Relaxed structures: P42/mnm TiO2(101) on P63/mmc WS2(0001)

2 cells of TiO2(101) on 6 of WS2(0001), with [10-1] along [1-100]; the film is strained by +3.6% and +0.5% in the plane and −1.4% along its normal. The learned potential PET-MAD placed the film on the substrate, for up to three pairs of terminations. DFT then relaxed up to 6 Å on each side of the interface, with the rest of the substrate held and the rest of the film rigid, and the same atoms of each slab alone.

The interface (64 O, 48 S, 32 Ti and 24 W atoms), relaxed in r2SCAN+rVV10:
168
Lattice="0 5.4861 0 -9.5022 0 0 0 0 56" pbc="T T F"
S -7.917 0.913 6.695
S -4.75 0.913 6.695
S -1.582 0.913 6.695
S -9.501 3.656 6.695
S -6.334 3.656 6.695
S -3.166 3.656 6.695
W -6.335 1.827 8.256
W -3.168 1.827 8.256
W -0.001 1.827 8.256
W -7.919 4.57 8.256
W -4.752 4.57 8.256
W -1.584 4.57 8.256
S -7.918 0.914 9.819
S -4.751 0.914 9.819
S -1.584 0.914 9.819
S -6.335 3.657 9.819
S -3.167 3.657 9.819
S 0 3.657 9.819
S -6.335 1.829 12.871
S -3.167 1.829 12.871
S 0 1.829 12.871
S -7.918 4.572 12.871
S -4.751 4.572 12.871
S -1.584 4.572 12.871
W -7.918 0.914 14.433
W -4.751 0.914 14.433
W -1.584 0.914 14.433
W -6.335 3.657 14.433
W -3.167 3.657 14.433
W 0 3.657 14.433
S -6.335 1.829 15.995
S -3.167 1.829 15.995
S 0 1.829 15.995
S -7.918 4.572 15.995
S -4.751 4.572 15.995
S -1.584 4.572 15.995
S -7.918 0.914 19.081
S -4.751 0.914 19.081
S -1.584 0.914 19.081
S -6.335 3.657 19.081
S -3.167 3.657 19.081
S 0 3.657 19.081
W -6.335 1.829 20.643
W -3.167 1.829 20.643
W 0 1.829 20.643
W -7.918 4.572 20.643
W -4.751 4.572 20.643
W -1.584 4.572 20.643
S -7.918 0.914 22.205
S -4.751 0.914 22.205
S -1.584 0.914 22.205
S -6.335 3.657 22.205
S -3.167 3.657 22.205
S 0 3.657 22.205
S -7.942 2.728 25.291
S -4.771 2.732 25.268
S -1.593 2.734 25.28
S -6.36 5.477 25.272
S -3.179 5.472 25.273
S -0.016 5.475 25.294
W -6.349 1.819 26.84
W -3.188 1.817 26.826
W -7.933 4.556 26.847
W -4.769 4.562 26.827
W -1.605 4.561 26.849
W -0.019 1.813 26.855
S -7.931 2.724 28.425
S -4.758 2.739 28.398
S -1.617 2.732 28.379
S -6.348 5.48 28.375
S -3.199 5.48 28.409
S -0.009 5.464 28.42
O -5.979 1.395 30.946
O -6.31 4.132 30.948
O -1.252 1.406 30.961
O -1.605 4.154 30.958
Ti -7.154 2.731 31.639
Ti -0.423 5.479 31.643
Ti -2.42 2.745 31.696
Ti -5.151 5.483 31.693
O -8.262 0.96 32.28
O -3.513 0.98 32.291
O -8.814 3.703 32.279
O -4.062 3.721 32.291
O -6.453 2.58 33.331
O -5.873 5.326 33.349
O -1.119 5.327 33.337
O -1.703 2.587 33.355
Ti -7.449 0.939 33.974
Ti -2.675 0.916 33.991
Ti -4.9 3.659 33.991
Ti -0.125 3.683 33.974
O -8.829 2.114 34.725
O -4.079 2.113 34.729
O -8.248 4.857 34.725
O -3.497 4.856 34.728
O -6.474 0.921 35.739
O -1.722 0.922 35.735
O -5.854 3.664 35.733
O -1.1 3.664 35.74
Ti -4.976 2.092 36.461
Ti -0.225 2.092 36.461
Ti -7.35 4.834 36.461
Ti -2.599 4.834 36.461
O -8.841 0.507 37.184
O -4.09 0.507 37.184
O -8.236 3.25 37.185
O -3.485 3.25 37.185
O -5.863 2.065 38.189
O -1.112 2.065 38.189
O -6.462 4.808 38.188
O -1.711 4.808 38.188
Ti -4.976 0.481 38.912
Ti -0.225 0.481 38.912
Ti -7.35 3.224 38.912
Ti -2.599 3.224 38.912
O -8.236 1.64 39.636
O -3.485 1.64 39.636
O -8.841 4.383 39.635
O -4.09 4.383 39.635
O -5.863 0.455 40.64
O -1.112 0.455 40.64
O -6.462 3.197 40.639
O -1.711 3.197 40.639
Ti -7.35 1.613 41.363
Ti -2.599 1.613 41.363
Ti -4.976 4.357 41.363
Ti -0.225 4.357 41.363
O -8.236 0.029 42.086
O -3.485 0.029 42.086
O -8.841 2.772 42.086
O -4.09 2.772 42.086
O -6.462 1.587 43.09
O -1.711 1.587 43.09
O -5.863 4.33 43.09
O -1.112 4.33 43.09
Ti -7.35 0.002 43.814
Ti -2.599 0.002 43.814
Ti -4.976 2.746 43.814
Ti -0.225 2.746 43.814
O -8.848 1.197 44.544
O -4.096 1.197 44.544
O -8.23 3.941 44.545
O -3.479 3.941 44.545
O -5.886 2.738 45.552
O -1.135 2.738 45.552
O -6.44 5.48 45.551
O -1.689 5.48 45.551
Ti -5.09 1.182 46.302
Ti -0.339 1.182 46.302
Ti -7.238 3.924 46.303
Ti -2.487 3.924 46.303
O -8.272 2.304 46.946
O -3.521 2.304 46.946
O -8.804 5.048 46.947
O -4.053 5.048 46.947
O -5.891 1.119 48.004
O -1.14 1.119 48.004
O -6.435 3.863 48.003
O -1.684 3.863 48.003
Ti -7.583 2.171 48.611
Ti -2.832 2.171 48.611
Ti -9.495 4.914 48.61
Ti -4.744 4.914 48.61
O -8.356 0.733 49.376
O -3.605 0.733 49.376
O -8.723 3.475 49.376
O -3.972 3.475 49.376

The strained slab of P42/mnm TiO2(101) alone (64 O and 32 Ti atoms), relaxed in r2SCAN+rVV10:
96
Lattice="0 5.4861 0 -9.5022 0 0 0 0 32" pbc="T T F"
O -6.002 1.375 6.769
O -1.251 1.376 6.769
O -6.331 4.118 6.769
O -1.58 4.119 6.77
Ti -7.135 2.701 7.52
Ti -2.384 2.702 7.52
Ti -5.199 5.445 7.52
Ti -0.447 5.446 7.52
O -8.274 0.973 8.144
O -3.524 0.973 8.145
O -8.81 3.716 8.145
O -4.06 3.716 8.144
O -6.438 2.557 9.191
O -1.687 2.557 9.191
O -5.896 5.3 9.191
O -1.144 5.301 9.191
Ti -7.456 0.922 9.838
Ti -2.705 0.921 9.838
Ti -4.878 3.664 9.838
Ti -0.127 3.665 9.838
O -8.825 2.112 10.591
O -4.074 2.112 10.591
O -8.26 4.855 10.591
O -3.509 4.856 10.591
O -6.475 0.917 11.591
O -1.724 0.916 11.591
O -5.859 3.659 11.591
O -1.108 3.659 11.591
Ti -4.981 2.095 12.323
Ti -0.229 2.095 12.323
Ti -7.354 4.838 12.323
Ti -2.603 4.838 12.323
O -8.845 0.511 13.047
O -4.094 0.511 13.047
O -8.24 3.254 13.047
O -3.489 3.254 13.047
O -6.466 4.812 14.05
O -1.715 4.812 14.05
O -5.867 2.069 14.051
O -1.116 2.069 14.051
Ti -4.981 0.485 14.774
Ti -0.229 0.485 14.774
Ti -7.354 3.227 14.774
Ti -2.603 3.227 14.774
O -8.24 1.644 15.498
O -3.489 1.644 15.498
O -8.845 4.386 15.498
O -4.094 4.386 15.498
O -5.867 0.458 16.502
O -1.116 0.458 16.502
O -6.466 3.201 16.501
O -1.715 3.201 16.501
Ti -7.354 1.617 17.225
Ti -2.603 1.617 17.225
Ti -4.981 4.36 17.225
Ti -0.229 4.36 17.225
O -8.24 0.033 17.948
O -3.489 0.033 17.948
O -8.845 2.776 17.948
O -4.094 2.776 17.948
O -6.466 1.59 18.952
O -1.715 1.59 18.952
O -5.867 4.334 18.953
O -1.116 4.334 18.953
Ti -7.354 0.006 19.676
Ti -2.603 0.006 19.676
Ti -4.981 2.75 19.676
Ti -0.229 2.75 19.676
O -8.852 1.201 20.406
O -4.101 1.201 20.406
O -8.234 3.945 20.407
O -3.483 3.945 20.407
O -5.89 2.742 21.414
O -1.139 2.742 21.414
O -6.444 5.484 21.414
O -1.693 5.484 21.414
Ti -5.094 1.186 22.164
Ti -0.343 1.186 22.164
Ti -7.242 3.928 22.165
Ti -2.491 3.928 22.165
O -8.277 2.308 22.808
O -3.525 2.308 22.808
O -8.808 5.052 22.809
O -4.057 5.052 22.809
O -5.895 1.123 23.866
O -1.144 1.123 23.866
O -6.439 3.867 23.865
O -1.688 3.867 23.865
Ti -7.587 2.175 24.473
Ti -2.836 2.175 24.473
Ti -9.499 4.918 24.472
Ti -4.748 4.918 24.472
O -8.361 0.737 25.238
O -3.609 0.737 25.238
O -8.727 3.479 25.238
O -3.976 3.479 25.238
